Computed properties of Ba2BiSb3S8 (Cm)

Ba2BiSb3S8 was derived from BaBi2O4 (C2/m; itself a constructed crystal) by replacing 75% of the Bi by Sb in an ordered pattern, then replacing O by S.

Structure relaxed by r2SCAN+D3(BJ) in the program VASP. Also run on that structure: the hybrid HSE06+D3(BJ) (VASP).

Computing times, on virtual CPUs of a shared Intel Xeon server
Method | k-points | One run
r2SCAN+D3(BJ) (VASP) | 5×3×5 | 6 min on 4 CPUs
MS-PBEl (VASP) | 5×3×5 | 9.7 min on 2 CPUs
rSCAN (VASP) | 5×3×5 | 9.8 min on 2 CPUs
r2SCAN50 (VASP) | 3×2×3 | 5.7 min on 16 CPUs
HSE06+D3(BJ) (VASP) | 3×2×3 | 5.2 min on 16 CPUs
One run is the wall time to compute the 14-atom cell from scratch, at fixed geometry with those k-points, plus any analysis of its bands, orbitals and charges, which differs between methods.

The cell's proportions changed by 36% as it relaxed. A machine-learned potential finds that this structure, once disturbed, distorts and gains at least 21 meV per atom. Spin-orbit coupling is left out of the properties listed below, though the crystal holds Bi and Sb. The formation energy's elemental references include the S8 molecule.

The crystal is monoclinic (Cm). Its primitive cell in POSCAR format:
Ba2BiSb3S8
1.0
0 5.4203 0
-0.2767 0 6.6671
10.7348 -2.7102 0.932
S Ba Sb Bi
8 2 3 1
Direct
0.0694 0.1887 0.1388
0.9298 0.8052 0.8596
0.2082 0.8162 0.4164
0.7928 0.1872 0.5856
0.3475 0.5525 0.695
0.6552 0.4533 0.3104
0.4081 0.087 0.8161
0.5948 0.908 0.1896
0.2167 0.2856 0.4333
0.7804 0.7172 0.5608
0.0968 0.8214 0.1936
0.9038 0.1731 0.8077
0.4413 0.7298 0.8826
0.5552 0.2747 0.1105

Band gap (eV): r2SCAN+D3(BJ) gives 1.23, HSE06+D3(BJ) gives 1.66
Formation energy (eV/atom): r2SCAN+D3(BJ) gives −0.998
Volume per atom (Å³): r2SCAN+D3(BJ) gives 27.81
Harmonic-mean electron mass (m_e): r2SCAN+D3(BJ) gives 0.294

In r2SCAN+D3(BJ) the gap is indirect; the valence edge is mainly S p. r2SCAN50 typically makes a semiconductor's gap 2.2 eV too wide. The hybrid r2SCAN50 in the program VASP disagrees on the band gap, giving 3.81 eV.

At 0 K, the machine-learned potential MACE-MPA-0+D3(BJ) finds it unstable, with imaginary vibration at the zone centre (down to 85i cm⁻¹).